Relaxed surfaces of Mg4PdGa (F-43m)

Miller indices refer to the conventional cell with roughly a = 12.2 Å. A slab's termination, or an adsorbate's site, needn't be the most stable one. Unless it was free, the lattice is the bulk crystal's, which may come from another functional.

A (111) slab (8 Ga, 32 Mg and 8 Pd atoms), relaxed in RPBE with the first 34 atoms held:
48
Lattice="8.8458 0 0 -4.4229 7.6607 0 0 0 28.0663" pbc="T T F"
Mg 4.423 0.537 6.087
Mg 2.677 3.562 6.087
Mg 6.169 3.562 6.087
Ga 0 3.429 7.312
Ga -1.454 5.946 7.312
Ga 1.454 5.946 7.312
Mg 1.696 0.979 7.834
Mg 7.149 0.979 7.834
Pd 4.423 2.554 7.771
Mg 4.423 5.702 7.834
Mg 4.423 0.217 9.129
Mg 2.399 3.722 9.129
Mg 6.447 3.722 9.129
Ga 0 5.107 9.99
Mg 0 1.94 10.389
Mg -2.743 6.691 10.389
Mg 2.743 6.691 10.389
Pd 2.677 1.545 10.668
Pd 6.169 1.545 10.668
Pd 4.423 4.57 10.668
Mg -1.766 4.088 12.124
Mg 1.766 4.088 12.124
Mg 0 7.146 12.124
Mg 4.423 2.554 12.434
Mg 1.68 0.97 13.133
Mg 7.166 0.97 13.133
Mg 4.423 5.721 13.133
Ga 4.423 0.818 14.759
Ga 2.92 3.421 14.759
Ga 5.926 3.421 14.759
Pd 0 0 15.039
Mg 0 3.068 15.008
Mg -1.766 6.127 15.008
Mg 1.766 6.127 15.008
Mg 1.99 1.149 16.362
Mg 6.856 1.149 16.362
Mg 4.423 5.363 16.362
Ga 4.423 2.554 17.073
Mg -1.632 4.165 17.696
Mg 1.632 4.165 17.696
Mg 0 6.992 17.696
Pd 0 1.96 18.001
Pd -2.726 6.681 18.001
Pd 2.726 6.681 18.001
Mg 2.664 1.538 19.238
Mg 6.182 1.538 19.238
Mg 4.423 4.585 19.238
Mg 0 0 19.798

A (111) slab (8 Ga, 32 Mg and 8 Pd atoms), relaxed in RPBE with the first 35 atoms held:
48
Lattice="8.8458 0 0 -4.4229 7.6607 0 0 0 28.0663" pbc="T T F"
Mg 0 0 5.788
Mg 2.659 1.535 6.329
Mg 6.187 1.535 6.329
Mg 4.423 4.591 6.329
Pd 0 1.954 7.591
Pd -2.73 6.684 7.591
Pd 2.73 6.684 7.591
Mg -1.629 4.166 7.869
Mg 1.629 4.166 7.869
Mg 0 6.988 7.869
Ga 4.423 2.554 8.474
Mg 2.024 1.168 9.215
Mg 6.822 1.168 9.215
Mg 4.423 5.324 9.215
Pd 0 0 10.527
Mg 0 3.068 10.558
Mg -1.766 6.127 10.558
Mg 1.766 6.127 10.558
Ga 4.423 0.818 10.808
Ga 2.92 3.421 10.808
Ga 5.926 3.421 10.808
Mg 1.68 0.97 12.434
Mg 7.166 0.97 12.434
Mg 4.423 5.721 12.434
Mg 4.423 2.554 13.133
Mg -1.766 4.088 13.442
Mg 1.766 4.088 13.442
Mg 0 7.146 13.442
Pd 2.677 1.545 14.898
Pd 6.169 1.545 14.898
Pd 4.423 4.57 14.898
Mg 0 1.94 15.177
Mg -2.743 6.691 15.177
Mg 2.743 6.691 15.177
Ga 0 5.107 15.577
Mg 4.423 0.145 16.409
Mg 2.337 3.758 16.409
Mg 6.508 3.758 16.409
Pd 4.423 2.554 17.648
Mg 1.703 0.983 17.703
Mg 7.142 0.983 17.703
Mg 4.423 5.694 17.703
Ga 0 3.421 18.288
Ga -1.46 5.95 18.288
Ga 1.46 5.95 18.288
Mg 4.423 0.587 19.429
Mg 2.72 3.537 19.429
Mg 6.126 3.537 19.429

A (111) slab with Cl added as an adsorbate (1 Cl, 8 Ga, 32 Mg and 8 Pd atoms), relaxed in RPBE with the first 34 atoms held:
49
Lattice="8.8458 0 0 -4.4229 7.6607 0 0 0 28.0663" pbc="T T F"
Mg 4.423 0.537 6.087
Mg 2.677 3.562 6.087
Mg 6.169 3.562 6.087
Ga 0 3.429 7.312
Ga -1.454 5.946 7.312
Ga 1.454 5.946 7.312
Mg 1.696 0.979 7.834
Mg 7.149 0.979 7.834
Pd 4.423 2.554 7.771
Mg 4.423 5.702 7.834
Mg 4.423 0.217 9.129
Mg 2.399 3.722 9.129
Mg 6.447 3.722 9.129
Ga 0 5.107 9.99
Mg 0 1.94 10.389
Mg -2.743 6.691 10.389
Mg 2.743 6.691 10.389
Pd 2.677 1.545 10.668
Pd 6.169 1.545 10.668
Pd 4.423 4.57 10.668
Mg -1.766 4.088 12.124
Mg 1.766 4.088 12.124
Mg 0 7.146 12.124
Mg 4.423 2.554 12.434
Mg 1.68 0.97 13.133
Mg 7.166 0.97 13.133
Mg 4.423 5.721 13.133
Ga 4.423 0.818 14.759
Ga 2.92 3.421 14.759
Ga 5.926 3.421 14.759
Pd 0 0 15.039
Mg 0 3.068 15.008
Mg -1.766 6.127 15.008
Mg 1.766 6.127 15.008
Mg 1.971 1.138 16.361
Mg 6.874 1.138 16.361
Mg 4.423 5.385 16.361
Ga 4.423 2.554 17.013
Mg -1.61 4.178 17.683
Mg 1.61 4.178 17.683
Mg 0 6.966 17.683
Pd 0 1.971 18.025
Pd -2.717 6.676 18.027
Pd 2.716 6.676 18.025
Mg 2.601 1.502 19.215
Mg 6.244 1.502 19.215
Mg 4.422 4.657 19.215
Mg -0.001 0.001 19.806
Cl 4.425 2.552 20.812

A (111) slab with Cl added as an adsorbate (1 Cl, 8 Ga, 32 Mg and 8 Pd atoms), relaxed in RPBE with the first 35 atoms held:
49
Lattice="8.8458 0 0 -4.4229 7.6607 0 0 0 28.0663" pbc="T T F"
Mg 0 0 5.788
Mg 2.659 1.535 6.329
Mg 6.187 1.535 6.329
Mg 4.423 4.591 6.329
Pd 0 1.954 7.591
Pd -2.73 6.684 7.591
Pd 2.73 6.684 7.591
Mg -1.629 4.166 7.869
Mg 1.629 4.166 7.869
Mg 0 6.988 7.869
Ga 4.423 2.554 8.474
Mg 2.024 1.168 9.215
Mg 6.822 1.168 9.215
Mg 4.423 5.324 9.215
Pd 0 0 10.527
Mg 0 3.068 10.558
Mg -1.766 6.127 10.558
Mg 1.766 6.127 10.558
Ga 4.423 0.818 10.808
Ga 2.92 3.421 10.808
Ga 5.926 3.421 10.808
Mg 1.68 0.97 12.434
Mg 7.166 0.97 12.434
Mg 4.423 5.721 12.434
Mg 4.423 2.554 13.133
Mg -1.766 4.088 13.442
Mg 1.766 4.088 13.442
Mg 0 7.146 13.442
Pd 2.677 1.545 14.898
Pd 6.169 1.545 14.898
Pd 4.423 4.57 14.898
Mg 0 1.94 15.177
Mg -2.743 6.691 15.177
Mg 2.743 6.691 15.177
Ga 0 5.107 15.577
Mg 4.414 0.136 16.44
Mg 2.321 3.767 16.387
Mg 6.512 3.77 16.44
Mg 7.137 0.987 17.62
Pd 4.412 2.56 17.604
Mg 1.731 0.994 17.719
Mg 4.428 5.665 17.719
Ga -0.017 3.446 18.345
Ga 1.43 5.952 18.345
Ga -1.468 5.954 18.511
Mg 2.691 3.554 19.397
Mg 4.486 0.673 19.543
Mg 6.083 3.439 19.543
Cl 5.665 1.836 21.392

A (111) slab with Cl added as an adsorbate (1 Cl, 8 Ga, 32 Mg and 8 Pd atoms), relaxed in RPBE with the first 35 atoms held:
49
Lattice="8.8458 0 0 -4.4229 7.6607 0 0 0 28.0663" pbc="T T F"
Mg 0 0 5.788
Mg 2.659 1.535 6.329
Mg 6.187 1.535 6.329
Mg 4.423 4.591 6.329
Pd 0 1.954 7.591
Pd -2.73 6.684 7.591
Pd 2.73 6.684 7.591
Mg -1.629 4.166 7.869
Mg 1.629 4.166 7.869
Mg 0 6.988 7.869
Ga 4.423 2.554 8.474
Mg 2.024 1.168 9.215
Mg 6.822 1.168 9.215
Mg 4.423 5.324 9.215
Pd 0 0 10.527
Mg 0 3.068 10.558
Mg -1.766 6.127 10.558
Mg 1.766 6.127 10.558
Ga 4.423 0.818 10.808
Ga 2.92 3.421 10.808
Ga 5.926 3.421 10.808
Mg 1.68 0.97 12.434
Mg 7.166 0.97 12.434
Mg 4.423 5.721 12.434
Mg 4.423 2.554 13.133
Mg -1.766 4.088 13.442
Mg 1.766 4.088 13.442
Mg 0 7.146 13.442
Pd 2.677 1.545 14.898
Pd 6.169 1.545 14.898
Pd 4.423 4.57 14.898
Mg 0 1.94 15.177
Mg -2.743 6.691 15.177
Mg 2.743 6.691 15.177
Ga 0 5.107 15.577
Mg 4.423 0.103 16.421
Mg 2.3 3.779 16.421
Mg 6.546 3.779 16.421
Pd 4.423 2.554 17.487
Mg 1.722 0.994 17.685
Mg 7.124 0.994 17.685
Mg 4.423 5.672 17.686
Ga 0 3.416 18.478
Ga -1.465 5.953 18.479
Ga 1.465 5.953 18.479
Mg 4.423 0.683 19.454
Mg 2.802 3.489 19.453
Mg 6.044 3.489 19.453
Cl 4.423 2.541 21.352
